Relaxed crystal structures

Tm4OsTe (Pnma), relaxed in r2SCAN:
{"group": "Pnma", "cell": {"a": 7.815, "b": 4.075, "c": 19.095}, "sites": [["Tm", "4c", 0.0005, 0.25, 0.0662], ["Tm", "4c", 0.06, 0.25, 0.7907], ["Tm", "4c", 0.1298, 0.25, 0.3579], ["Tm", "4c", 0.1408, 0.25, 0.5417], ["Os", "4c", 0.2506, 0.25, 0.9455], ["Te", "4c", 0.2474, 0.25, 0.1954]]}

OsTe2 (Pnnm), relaxed in r2SCAN:
{"group": "Pnnm", "cell": {"a": 5.321, "b": 6.436, "c": 4.072}, "sites": [["Os", "2a", 0, 0, 0], ["Te", "4g", 0.2224, 0.367, 0]]}

TmTe (Fm-3m), relaxed in r2SCAN:
{"group": "Fm-3m", "cell": {"a": 6.055}, "sites": [["Tm", "4a", 0, 0, 0], ["Te", "4b", 0.5, 0.5, 0.5]]}

TmSb (Fm-3m), relaxed in r2SCAN:
{"group": "Fm-3m", "cell": {"a": 6.112}, "sites": [["Tm", "4a", 0, 0, 0], ["Sb", "4b", 0.5, 0.5, 0.5]]}

TmTe (P-6m2), relaxed in r2SCAN:
{"group": "P-6m2", "cell": {"a": 4.035, "c": 3.992}, "sites": [["Tm", "1a", 0, 0, 0], ["Te", "1d", "1/3", "2/3", 0.5]]}

TmTe (P63/mmc), relaxed in r2SCAN:
{"group": "P6_3/mmc", "cell": {"a": 4.208, "c": 7.337}, "sites": [["Tm", "2a", 0, 0, 0], ["Te", "2c", "1/3", "2/3", 0.25]]}

Tm8Te (P-62m), relaxed in r2SCAN:
{"group": "P-62m", "cell": {"a": 9.047, "c": 3.745}, "sites": [["Tm", "3f", 0.2745, 0, 0], ["Tm", "3g", 0.6119, 0, 0.5], ["Tm", "2c", "1/3", "2/3", 0], ["Te", "1b", 0, 0, 0.5]]}

Tm2Te (P63/mmc), relaxed in PBEsol:
{"group": "P6_3/mmc", "cell": {"a": 3.821, "c": 13.672}, "sites": [["Tm", "4f", "1/3", "2/3", 0.0985], ["Te", "2b", 0, 0, 0.25]]}

Tm2OsTe (P63/mmc), relaxed in PBEsol:
{"group": "P6_3/mmc", "cell": {"a": 4.311, "c": 12.237}, "sites": [["Tm", "4f", "1/3", "2/3", 0.0984], ["Te", "2b", 0, 0, 0.25], ["Os", "2a", 0, 0, 0]]}

Tm7Te (Cmcm), relaxed in r2SCAN:
{"group": "Cmcm", "cell": {"a": 3.795, "b": 12.287, "c": 20.02}, "sites": [["Te", "4c", 0, 0.6491, 0.25], ["Tm", "4c", 0, 0.9391, 0.25], ["Tm", "8f", 0, 0.2532, 0.1454], ["Tm", "8f", 0, 0.518, 0.1088], ["Tm", "8f", 0, 0.8565, 0.0121]]}

TmTe (P63/mmc), relaxed in r2SCAN:
{"group": "P6_3/mmc", "cell": {"a": 4.074, "c": 15.621}, "sites": [["Tm", "2a", 0, 0, 0], ["Tm", "2b", 0, 0, 0.25], ["Te", "4f", "1/3", "2/3", 0.1226]]}

TmTe2 (P4/nmm), relaxed in PBEsol:
{"group": "P4/nmm", "origin": 2, "cell": {"a": 4.358, "c": 8.619}, "sites": [["Te", "2a", 0.75, 0.25, 0], ["Tm", "2c", 0.25, 0.25, 0.2697], ["Te", "2c", 0.25, 0.25, 0.6281]]}

TmTe (I41md), relaxed in r2SCAN:
{"group": "I4_1md", "cell": {"a": 4.016, "c": 13.908}, "sites": [["Tm", "4a", 0, 0, 0], ["Te", "4a", 0, 0, 0.4147]]}
